Relaxed surfaces of BaZnPF (P4/nmm)

Miller indices refer to the conventional cell with roughly a = 4.2 Å, c = 9.5 Å. A slab's termination, or an adsorbate's site, needn't be the most stable one. Unless it was free, the lattice is the bulk crystal's, which may come from another functional.

A (102) slab (8 Ba, 8 F, 8 P and 8 Zn atoms), relaxed in r2SCAN:
32
Lattice="4.141 0 0 0 12.6009 0 0 0 26.7233" pbc="T T F"
F 1.035 4.261 7.82
Zn 1.035 10.519 8.261
Ba 1.035 1.712 8.448
P 1.035 8.154 8.615
P 3.106 11.632 8.702
Ba 3.106 5.541 8.822
F 3.106 2.918 9.356
Zn 3.106 9.147 9.513
F 1.035 1.558 10.953
Zn 1.035 7.858 11.06
P 1.035 5.442 11.645
Ba 1.035 11.565 11.565
P 3.106 8.914 12.029
Ba 3.106 2.793 12.053
F 3.106 0.205 12.557
Zn 3.106 6.499 12.588
Zn 1.035 5.094 14.136
F 1.035 11.388 14.167
P 1.035 2.679 14.694
Ba 1.035 8.8 14.67
P 3.106 6.151 15.079
Ba 3.106 0.029 15.159
Zn 3.106 3.736 15.663
F 3.106 10.036 15.77
Zn 1.035 2.446 17.21
F 1.035 8.675 17.367
Ba 1.035 6.052 17.901
P 1.035 12.562 18.021
P 3.106 3.439 18.108
Ba 3.106 9.882 18.275
Zn 3.106 1.074 18.462
F 3.106 7.332 18.903

A (101) slab (6 Ba, 6 F, 6 P and 6 Zn atoms), relaxed in r2SCAN:
24
Lattice="4.141 0 0 0 10.3604 0 0 0 26.4048" pbc="T T F"
P 1.035 7.198 8.057
F 1.035 3.115 8.372
Zn 3.106 8.043 8.715
Ba 3.106 4.584 8.922
Ba 1.035 0.814 9.68
F 3.106 2.242 10.205
Zn 1.035 7.48 10.471
P 3.106 8.875 11.027
P 1.035 5.359 11.71
F 1.035 1.429 12.162
Zn 3.106 6.672 12.26
Ba 3.106 2.915 12.833
Ba 1.035 9.53 13.572
Zn 1.035 5.773 14.145
F 3.106 0.656 14.243
P 3.106 7.087 14.695
P 1.035 3.57 15.378
Zn 3.106 4.966 15.934
F 1.035 10.203 16.2
Ba 3.106 1.271 16.725
Ba 1.035 7.861 17.483
Zn 1.035 4.402 17.69
F 3.106 9.33 18.032
P 3.106 5.247 18.348

A (100) slab (6 Ba, 6 F, 6 P and 6 Zn atoms), relaxed in r2SCAN:
24
Lattice="4.141 0 0 0 9.4969 0 0 0 26.1526" pbc="T T F"
F 1.035 4.272 7.692
P 3.106 8.35 7.921
Ba 3.106 2.874 7.953
Zn 1.035 9.349 8.265
Ba 1.035 6.197 9.668
F 3.106 4.643 9.793
P 1.035 1.489 10.071
Zn 3.106 9.461 10.104
F 1.035 4.805 11.934
Ba 3.106 3.177 12.083
P 3.106 8.065 12.066
Zn 1.035 9.476 12.07
Zn 3.106 0.02 14.083
P 1.035 1.432 14.086
Ba 1.035 6.319 14.07
F 3.106 4.691 14.219
Zn 1.035 0.036 16.049
P 3.106 8.008 16.082
F 1.035 4.854 16.359
Ba 3.106 3.299 16.484
Zn 3.106 0.148 17.887
P 1.035 1.146 18.232
Ba 1.035 6.623 18.199
F 3.106 5.225 18.461

A (201) slab (12 Ba, 12 F, 12 P and 12 Zn atoms), relaxed in r2SCAN:
48
Lattice="4.141 0 0 0 19.4399 0 0 0 28.5323" pbc="T T F"
P 1.035 7.873 8.009
Zn 3.106 8.796 8.526
Ba 1.035 11.856 8.884
F 3.106 13.271 8.923
F 1.035 3.927 9.104
Ba 3.106 5.454 9.381
P 1.035 17.22 10.012
Zn 1.035 8.537 10.36
Zn 3.106 18.159 10.52
P 3.106 10.024 10.641
Ba 1.035 1.93 10.854
F 3.106 3.438 11.084
F 1.035 13.193 11.054
Ba 3.106 14.766 11.248
P 1.035 6.741 11.974
Zn 3.106 8.139 12.287
Zn 1.035 17.934 12.341
P 3.106 19.42 12.622
Ba 1.035 11.258 12.973
F 1.035 3.042 13.161
F 3.106 12.889 13.166
Ba 3.106 4.619 13.543
P 1.035 16.117 13.974
Zn 3.106 17.496 14.246
Zn 1.035 7.694 14.286
P 3.106 9.073 14.558
Ba 1.035 1.131 14.989
F 3.106 2.708 15.371
F 1.035 12.302 15.366
Ba 3.106 13.932 15.559
P 1.035 5.771 15.911
Zn 3.106 7.256 16.192
Zn 1.035 17.051 16.246
P 3.106 18.449 16.558
Ba 1.035 10.425 17.285
F 1.035 2.312 17.449
F 3.106 11.997 17.478
Ba 3.106 3.82 17.678
P 1.035 15.167 17.891
Zn 1.035 7.031 18.012
Zn 3.106 16.654 18.173
P 3.106 7.97 18.52
Ba 1.035 0.297 19.151
F 3.106 1.824 19.428
F 1.035 11.92 19.609
Ba 3.106 13.334 19.648
Zn 1.035 16.394 20.006
P 3.106 17.317 20.523
